Relaxed surfaces of Si2AlCuP4 (I-4)

Miller indices refer to the conventional cell with roughly a = 5.3 Å, c = 10.6 Å. A slab's termination, or an adsorbate's site, needn't be the most stable one. Unless it was free, the lattice is the bulk crystal's, which may come from another functional.

A (100) slab (4 Al, 4 Cu, 16 P and 8 Si atoms), relaxed in r2SCAN:
32
Lattice="5.3188 0 0 0 10.441 0 0 0 24.697" pbc="T T F"
P 1.709 9.833 7.05
P 3.331 1.005 7.096
Si 5.284 0.105 8.351
Si 2.292 2.583 8.458
Cu 2.291 8.254 8.554
Al 0.56 4.344 8.931
P 4.105 9.033 9.586
P 3.761 3.819 9.692
P 1.39 6.494 9.657
P 1.096 1.342 9.854
Al 2.655 10.396 10.94
Si 0.034 7.79 10.969
Cu 5.214 2.765 11.078
Si 2.705 5.278 11.06
P 1.385 3.901 12.341
P 4.022 6.589 12.323
P 3.957 1.369 12.374
P 1.274 9.122 12.356
Si 5.273 0.057 13.637
Cu 2.764 7.985 13.619
Si 2.626 2.569 13.728
Al 0.004 5.175 13.757
P 1.563 6.562 14.843
P 1.27 1.273 15.04
P 4.217 9.039 15.005
P 3.873 3.812 15.111
Al 2.1 9.564 15.766
Cu 0.369 3.033 16.143
Si 0.367 7.804 16.239
Si 2.695 5.325 16.346
P 0.951 4.612 17.647
P 4.647 6.225 17.601

A (100) slab with CO added as an adsorbate (8 Al, 1 C, 8 Cu, 1 O, 32 P and 16 Si atoms), relaxed in r2SCAN with the first 36 atoms held:
66
Lattice="-10.6375 0 0 -5.3188 -10.441 0 0 0 24.697" pbc="T T F"
P -12.626 -9.436 5.846
P -7.307 -9.436 5.846
P -8.929 -0.608 5.8
P -3.61 -0.608 5.8
Si -10.673 -10.336 7.101
Si -5.354 -10.336 7.101
Si -13.664 -7.858 7.208
Si -8.345 -7.858 7.208
Cu -8.347 -2.187 7.304
Cu -3.028 -2.187 7.304
Al -10.078 -6.097 7.681
Al -4.759 -6.097 7.681
P -6.532 -1.408 8.336
P -1.213 -1.408 8.336
P -12.195 -6.622 8.442
P -6.876 -6.622 8.442
P -9.248 -3.947 8.407
P -3.929 -3.947 8.407
P -14.86 -9.099 8.604
P -9.541 -9.099 8.604
Si -10.604 -2.651 9.719
Si -5.285 -2.651 9.719
Al -7.982 -0.045 9.69
Al -2.663 -0.045 9.69
Cu -10.742 -7.676 9.828
Cu -5.423 -7.676 9.828
Si -13.252 -5.163 9.81
Si -7.933 -5.163 9.81
P -12 -9.072 11.124
P -6.681 -9.072 11.124
P -9.252 -6.54 11.091
P -3.934 -6.54 11.091
P -11.935 -3.852 11.073
P -6.616 -3.852 11.073
P -9.363 -1.319 11.106
P -4.044 -1.319 11.106
Si -10.668 -10.337 12.348
Si -5.311 -10.361 12.414
Al -10.673 -5.292 12.422
Cu -7.901 -2.508 12.375
Cu -2.633 -2.537 12.448
Si -13.406 -7.939 12.471
Si -7.981 -7.843 12.498
Al -5.314 -5.267 12.499
P -9.23 -3.854 13.54
P -6.439 -1.337 13.639
P -14.586 -9.28 13.813
P -9.359 -9.147 13.78
P -12.038 -6.694 13.753
P -3.825 -3.964 13.785
P -1.166 -1.355 13.762
P -6.769 -6.532 13.933
Al -3.264 -0.836 14.568
Cu -5 -7.553 14.784
Cu -10.261 -7.41 14.889
Si -10.444 -2.656 14.995
Si -5.087 -2.532 14.972
Si -13.067 -5.205 15.053
Si -8.084 -5.004 15.075
Al -8.143 -1.863 15.13
P -6.769 -3.451 16.28
P -3.942 -6.323 16.434
P -9.721 -5.841 16.414
P -11.376 -4.26 16.367
C -13.471 -7.555 16.742
O -12.773 -8.435 17.005

A (100) slab with CO added as an adsorbate (8 Al, 1 C, 8 Cu, 1 O, 32 P and 16 Si atoms), relaxed in r2SCAN with the first 36 atoms held:
66
Lattice="-10.6375 0 0 -5.3188 -10.441 0 0 0 24.697" pbc="T T F"
P -12.626 -9.436 5.846
P -7.307 -9.436 5.846
P -8.929 -0.608 5.8
P -3.61 -0.608 5.8
Si -10.673 -10.336 7.101
Si -5.354 -10.336 7.101
Si -13.664 -7.858 7.208
Si -8.345 -7.858 7.208
Cu -8.347 -2.187 7.304
Cu -3.028 -2.187 7.304
Al -10.078 -6.097 7.681
Al -4.759 -6.097 7.681
P -6.532 -1.408 8.336
P -1.213 -1.408 8.336
P -12.195 -6.622 8.442
P -6.876 -6.622 8.442
P -9.248 -3.947 8.407
P -3.929 -3.947 8.407
P -14.86 -9.099 8.604
P -9.541 -9.099 8.604
Si -10.604 -2.651 9.719
Si -5.285 -2.651 9.719
Al -7.982 -0.045 9.69
Al -2.663 -0.045 9.69
Cu -10.742 -7.676 9.828
Cu -5.423 -7.676 9.828
Si -13.252 -5.163 9.81
Si -7.933 -5.163 9.81
P -12 -9.072 11.124
P -6.681 -9.072 11.124
P -9.252 -6.54 11.091
P -3.934 -6.54 11.091
P -11.935 -3.852 11.073
P -6.616 -3.852 11.073
P -9.363 -1.319 11.106
P -4.044 -1.319 11.106
Cu -7.887 -2.472 12.33
Si -5.369 -10.381 12.379
Si -10.604 -10.337 12.41
Cu -2.562 -2.513 12.407
Si -8.068 -7.928 12.492
Si -13.317 -7.839 12.464
Al -10.648 -5.263 12.518
Al -5.375 -5.303 12.454
P -9.031 -3.911 13.588
P -3.911 -3.866 13.571
P -6.453 -1.367 13.663
P -1.057 -1.419 13.744
P -14.713 -9.093 13.761
P -6.78 -6.669 13.82
P -9.285 -9.241 13.871
P -12.138 -6.585 13.913
Al -8.421 -0.651 14.523
Cu -10.299 -7.436 14.822
Cu -5.011 -7.415 14.928
Si -10.032 -2.457 14.905
Si -5.17 -2.656 14.98
Al -3.033 -1.503 14.977
Si -7.903 -5.163 15.068
Si -2.921 -5.187 15.07
C -12.361 -3.909 15.912
O -2.264 -2.74 16.111
P -6.146 -4.229 16.344
P -9.559 -5.953 16.376
P -4.541 -5.86 16.484
P -10.683 -4.025 16.515

A (100) slab with CO added as an adsorbate (8 Al, 1 C, 8 Cu, 1 O, 32 P and 16 Si atoms), relaxed in r2SCAN with the first 36 atoms held:
66
Lattice="-10.6375 0 0 -5.3188 -10.441 0 0 0 24.697" pbc="T T F"
P -12.626 -9.436 5.846
P -7.307 -9.436 5.846
P -8.929 -0.608 5.8
P -3.61 -0.608 5.8
Si -10.673 -10.336 7.101
Si -5.354 -10.336 7.101
Si -13.664 -7.858 7.208
Si -8.345 -7.858 7.208
Cu -8.347 -2.187 7.304
Cu -3.028 -2.187 7.304
Al -10.078 -6.097 7.681
Al -4.759 -6.097 7.681
P -6.532 -1.408 8.336
P -1.213 -1.408 8.336
P -12.195 -6.622 8.442
P -6.876 -6.622 8.442
P -9.248 -3.947 8.407
P -3.929 -3.947 8.407
P -14.86 -9.099 8.604
P -9.541 -9.099 8.604
Si -10.604 -2.651 9.719
Si -5.285 -2.651 9.719
Al -7.982 -0.045 9.69
Al -2.663 -0.045 9.69
Cu -10.742 -7.676 9.828
Cu -5.423 -7.676 9.828
Si -13.252 -5.163 9.81
Si -7.933 -5.163 9.81
P -12 -9.072 11.124
P -6.681 -9.072 11.124
P -9.252 -6.54 11.091
P -3.934 -6.54 11.091
P -11.935 -3.852 11.073
P -6.616 -3.852 11.073
P -9.363 -1.319 11.106
P -4.044 -1.319 11.106
Si -10.681 -10.383 12.389
Si -5.362 -10.38 12.388
Cu -7.874 -2.455 12.37
Cu -2.556 -2.456 12.366
Si -13.339 -7.875 12.476
Si -8.003 -7.867 12.481
Al -10.639 -5.269 12.506
Al -5.307 -5.259 12.503
P -9.077 -3.883 13.588
P -3.756 -3.873 13.597
P -9.361 -9.167 13.792
P -14.709 -9.145 13.791
P -6.422 -1.398 13.759
P -1.103 -1.401 13.75
P -12.088 -6.637 13.86
P -6.733 -6.627 13.855
Al -8.548 -0.861 14.494
Al -3.219 -0.88 14.519
Cu -10.266 -7.409 14.891
Si -10.274 -2.639 14.984
Si -4.954 -2.639 14.999
Si -7.944 -5.128 15.085
Si -2.632 -5.124 15.089
Cu -5.302 -7.741 15.243
P -11.317 -4.22 16.346
P -4.384 -5.858 16.366
P -9.688 -5.83 16.393
P -5.981 -4.249 16.351
C -6.149 -8.805 16.503
O -6.708 -9.409 17.288

A (100) slab with CO added as an adsorbate (8 Al, 1 C, 8 Cu, 1 O, 32 P and 16 Si atoms), relaxed in r2SCAN with the first 36 atoms held:
66
Lattice="-10.6375 0 0 -5.3188 -10.441 0 0 0 24.697" pbc="T T F"
P -12.626 -9.436 5.846
P -7.307 -9.436 5.846
P -8.929 -0.608 5.8
P -3.61 -0.608 5.8
Si -10.673 -10.336 7.101
Si -5.354 -10.336 7.101
Si -13.664 -7.858 7.208
Si -8.345 -7.858 7.208
Cu -8.347 -2.187 7.304
Cu -3.028 -2.187 7.304
Al -10.078 -6.097 7.681
Al -4.759 -6.097 7.681
P -6.532 -1.408 8.336
P -1.213 -1.408 8.336
P -12.195 -6.622 8.442
P -6.876 -6.622 8.442
P -9.248 -3.947 8.407
P -3.929 -3.947 8.407
P -14.86 -9.099 8.604
P -9.541 -9.099 8.604
Si -10.604 -2.651 9.719
Si -5.285 -2.651 9.719
Al -7.982 -0.045 9.69
Al -2.663 -0.045 9.69
Cu -10.742 -7.676 9.828
Cu -5.423 -7.676 9.828
Si -13.252 -5.163 9.81
Si -7.933 -5.163 9.81
P -12 -9.072 11.124
P -6.681 -9.072 11.124
P -9.252 -6.54 11.091
P -3.934 -6.54 11.091
P -11.935 -3.852 11.073
P -6.616 -3.852 11.073
P -9.363 -1.319 11.106
P -4.044 -1.319 11.106
Cu -7.88 -2.489 12.318
Si -10.7 -10.391 12.393
Si -5.363 -10.39 12.388
Cu -2.552 -2.454 12.37
Si -13.327 -7.863 12.479
Si -8.015 -7.873 12.477
Al -10.626 -5.253 12.515
Al -5.32 -5.265 12.5
P -9.068 -3.851 13.59
P -3.774 -3.863 13.589
P -6.495 -1.409 13.729
P -9.382 -9.164 13.791
P -14.701 -9.146 13.794
P -1.105 -1.389 13.761
P -12.091 -6.611 13.865
P -6.774 -6.62 13.861
Al -3.233 -0.874 14.509
Al -8.481 -0.712 14.771
Cu -10.274 -7.392 14.894
Cu -4.951 -7.381 14.892
Si -10.249 -2.595 14.982
Si -4.993 -2.617 14.967
Si -7.955 -5.105 15.09
Si -2.634 -5.091 15.094
P -11.308 -4.183 16.333
P -6.01 -4.196 16.341
P -9.695 -5.807 16.4
P -4.375 -5.806 16.403
C -13.127 -10.356 16.548
O -12.724 -10.031 17.55

A (100) slab (8 Al, 8 Cu, 32 P and 16 Si atoms), relaxed in r2SCAN with the first 36 atoms held:
64
Lattice="-10.6375 0 0 -5.3188 -10.441 0 0 0 24.697" pbc="T T F"
P -12.626 -9.436 5.846
P -7.307 -9.436 5.846
P -8.929 -0.608 5.8
P -3.61 -0.608 5.8
Si -10.673 -10.336 7.101
Si -5.354 -10.336 7.101
Si -13.664 -7.858 7.208
Si -8.345 -7.858 7.208
Cu -8.347 -2.187 7.304
Cu -3.028 -2.187 7.304
Al -10.078 -6.097 7.681
Al -4.759 -6.097 7.681
P -6.532 -1.408 8.336
P -1.213 -1.408 8.336
P -12.195 -6.622 8.442
P -6.876 -6.622 8.442
P -9.248 -3.947 8.407
P -3.929 -3.947 8.407
P -14.86 -9.099 8.604
P -9.541 -9.099 8.604
Si -10.604 -2.651 9.719
Si -5.285 -2.651 9.719
Al -7.982 -0.045 9.69
Al -2.663 -0.045 9.69
Cu -10.742 -7.676 9.828
Cu -5.423 -7.676 9.828
Si -13.252 -5.163 9.81
Si -7.933 -5.163 9.81
P -12 -9.072 11.124
P -6.681 -9.072 11.124
P -9.252 -6.54 11.091
P -3.934 -6.54 11.091
P -11.935 -3.852 11.073
P -6.616 -3.852 11.073
P -9.363 -1.319 11.106
P -4.044 -1.319 11.106
Si -5.313 -10.355 12.417
Si -10.677 -10.346 12.356
Al -10.679 -5.299 12.438
Cu -7.897 -2.506 12.371
Cu -2.612 -2.511 12.433
Si -13.395 -7.914 12.478
Si -7.987 -7.86 12.491
Al -5.292 -5.246 12.496
P -9.192 -3.883 13.534
P -6.465 -1.326 13.661
P -14.637 -9.208 13.82
P -9.354 -9.164 13.779
P -12.05 -6.677 13.773
P -3.8 -3.936 13.755
P -1.14 -1.364 13.77
P -6.732 -6.564 13.9
Al -3.253 -0.862 14.561
Cu -10.265 -7.425 14.87
Cu -4.892 -7.405 14.877
Si -10.438 -2.705 14.996
Si -5.083 -2.547 14.953
Si -13.168 -5.26 15.116
Si -8.057 -5.048 15.078
Al -8.137 -1.946 15.17
P -6.712 -3.523 16.276
P -4.044 -6.187 16.43
P -9.722 -5.862 16.393
P -11.379 -4.285 16.356

A (100) slab (8 Al, 8 Cu, 32 P and 16 Si atoms), relaxed in HSE06+D4 with the first 36 atoms held:
64
Lattice="-10.6375 0 0 -5.3188 -10.441 0 0 0 24.697" pbc="T T F"
P -12.626 -9.436 5.846
P -7.307 -9.436 5.846
P -8.929 -0.608 5.8
P -3.61 -0.608 5.8
Si -10.673 -10.336 7.101
Si -5.354 -10.336 7.101
Si -13.664 -7.858 7.208
Si -8.345 -7.858 7.208
Cu -8.347 -2.187 7.304
Cu -3.028 -2.187 7.304
Al -10.078 -6.097 7.681
Al -4.759 -6.097 7.681
P -6.532 -1.408 8.336
P -1.213 -1.408 8.336
P -12.195 -6.622 8.442
P -6.876 -6.622 8.442
P -9.248 -3.947 8.407
P -3.929 -3.947 8.407
P -14.86 -9.099 8.604
P -9.541 -9.099 8.604
Si -10.604 -2.651 9.719
Si -5.285 -2.651 9.719
Al -7.982 -0.045 9.69
Al -2.663 -0.045 9.69
Cu -10.742 -7.676 9.828
Cu -5.423 -7.676 9.828
Si -13.252 -5.163 9.81
Si -7.933 -5.163 9.81
P -12 -9.072 11.124
P -6.681 -9.072 11.124
P -9.252 -6.54 11.091
P -3.934 -6.54 11.091
P -11.935 -3.852 11.073
P -6.616 -3.852 11.073
P -9.363 -1.319 11.106
P -4.044 -1.319 11.106
Cu -7.849 -2.441 12.334
Cu -2.53 -2.441 12.334
Si -10.681 -10.381 12.355
Si -5.362 -10.381 12.355
Si -13.334 -7.874 12.451
Si -8.015 -7.874 12.451
Al -10.646 -5.274 12.487
Al -5.327 -5.274 12.487
P -9.078 -3.879 13.52
P -3.76 -3.879 13.52
P -14.68 -9.179 13.742
P -9.362 -9.179 13.742
P -6.409 -1.378 13.73
P -1.091 -1.378 13.73
P -12.099 -6.626 13.822
P -6.78 -6.626 13.822
Al -8.533 -0.879 14.462
Al -3.215 -0.879 14.462
Cu -10.267 -7.411 14.86
Cu -4.948 -7.411 14.86
Si -10.265 -2.643 14.911
Si -4.946 -2.643 14.911
Si -7.944 -5.093 15.022
Si -2.625 -5.093 15.022
P -9.676 -5.774 16.336
P -4.357 -5.774 16.336
P -11.313 -4.197 16.254
P -5.995 -4.197 16.254

A (100) slab with CO added as an adsorbate (8 Al, 1 C, 8 Cu, 1 O, 32 P and 16 Si atoms), relaxed in HSE06+D4 with the first 36 atoms held:
66
Lattice="-10.6375 0 0 -5.3188 -10.441 0 0 0 24.697" pbc="T T F"
P -12.626 -9.436 5.846
P -7.307 -9.436 5.846
P -8.929 -0.608 5.8
P -3.61 -0.608 5.8
Si -10.673 -10.336 7.101
Si -5.354 -10.336 7.101
Si -13.664 -7.858 7.208
Si -8.345 -7.858 7.208
Cu -8.347 -2.187 7.304
Cu -3.028 -2.187 7.304
Al -10.078 -6.097 7.681
Al -4.759 -6.097 7.681
P -6.532 -1.408 8.336
P -1.213 -1.408 8.336
P -12.195 -6.622 8.442
P -6.876 -6.622 8.442
P -9.248 -3.947 8.407
P -3.929 -3.947 8.407
P -14.86 -9.099 8.604
P -9.541 -9.099 8.604
Si -10.604 -2.651 9.719
Si -5.285 -2.651 9.719
Al -7.982 -0.045 9.69
Al -2.663 -0.045 9.69
Cu -10.742 -7.676 9.828
Cu -5.423 -7.676 9.828
Si -13.252 -5.163 9.81
Si -7.933 -5.163 9.81
P -12 -9.072 11.124
P -6.681 -9.072 11.124
P -9.252 -6.54 11.091
P -3.934 -6.54 11.091
P -11.935 -3.852 11.073
P -6.616 -3.852 11.073
P -9.363 -1.319 11.106
P -4.044 -1.319 11.106
Si -10.665 -10.337 12.317
Si -5.308 -10.357 12.388
Si -13.412 -7.948 12.444
Al -10.686 -5.301 12.397
Cu -7.883 -2.491 12.35
Cu -2.618 -2.535 12.42
Si -7.986 -7.847 12.471
Al -5.329 -5.278 12.472
P -9.235 -3.859 13.469
P -6.43 -1.314 13.62
P -9.353 -9.164 13.734
P -12.043 -6.702 13.704
P -3.834 -3.974 13.727
P -1.153 -1.336 13.735
P -14.571 -9.301 13.78
P -6.793 -6.529 13.887
Al -3.262 -0.852 14.505
Cu -5.002 -7.557 14.737
Cu -10.258 -7.419 14.86
Si -10.433 -2.664 14.916
Si -5.083 -2.544 14.906
Si -13.056 -5.196 14.973
Si -8.09 -4.988 15.003
Al -8.144 -1.855 15.079
P -6.765 -3.456 16.2
P -11.371 -4.248 16.275
P -3.913 -6.273 16.379
P -9.712 -5.796 16.357
C -13.449 -7.52 16.648
O -12.743 -8.394 16.877

A (100) slab with CO added as an adsorbate (8 Al, 1 C, 8 Cu, 1 O, 32 P and 16 Si atoms), relaxed in HSE06+D4 with the first 36 atoms held:
66
Lattice="-10.6375 0 0 -5.3188 -10.441 0 0 0 24.697" pbc="T T F"
P -12.626 -9.436 5.846
P -7.307 -9.436 5.846
P -8.929 -0.608 5.8
P -3.61 -0.608 5.8
Si -10.673 -10.336 7.101
Si -5.354 -10.336 7.101
Si -13.664 -7.858 7.208
Si -8.345 -7.858 7.208
Cu -8.347 -2.187 7.304
Cu -3.028 -2.187 7.304
Al -10.078 -6.097 7.681
Al -4.759 -6.097 7.681
P -6.532 -1.408 8.336
P -1.213 -1.408 8.336
P -12.195 -6.622 8.442
P -6.876 -6.622 8.442
P -9.248 -3.947 8.407
P -3.929 -3.947 8.407
P -14.86 -9.099 8.604
P -9.541 -9.099 8.604
Si -10.604 -2.651 9.719
Si -5.285 -2.651 9.719
Al -7.982 -0.045 9.69
Al -2.663 -0.045 9.69
Cu -10.742 -7.676 9.828
Cu -5.423 -7.676 9.828
Si -13.252 -5.163 9.81
Si -7.933 -5.163 9.81
P -12 -9.072 11.124
P -6.681 -9.072 11.124
P -9.252 -6.54 11.091
P -3.934 -6.54 11.091
P -11.935 -3.852 11.073
P -6.616 -3.852 11.073
P -9.363 -1.319 11.106
P -4.044 -1.319 11.106
Si -5.361 -10.374 12.346
Cu -7.866 -2.453 12.303
Si -10.599 -10.331 12.378
Si -13.318 -7.838 12.439
Al -5.387 -5.313 12.433
Cu -2.536 -2.488 12.378
Si -8.074 -7.935 12.467
Al -10.658 -5.269 12.495
P -9.037 -3.912 13.523
P -3.914 -3.862 13.493
P -6.436 -1.344 13.637
P -14.706 -9.1 13.712
P -1.035 -1.39 13.72
P -9.269 -9.269 13.831
P -6.796 -6.67 13.779
P -12.148 -6.581 13.872
Al -8.415 -0.655 14.458
Cu -10.295 -7.451 14.791
Si -10.018 -2.455 14.836
Cu -5.014 -7.422 14.897
Si -5.145 -2.648 14.902
Al -3.03 -1.464 14.894
Si -2.921 -5.16 14.988
Si -7.904 -5.144 14.995
C -12.346 -3.882 15.812
O -2.242 -2.723 16.007
P -6.136 -4.205 16.243
P -9.545 -5.909 16.323
P -4.529 -5.801 16.414
P -10.68 -4.001 16.428
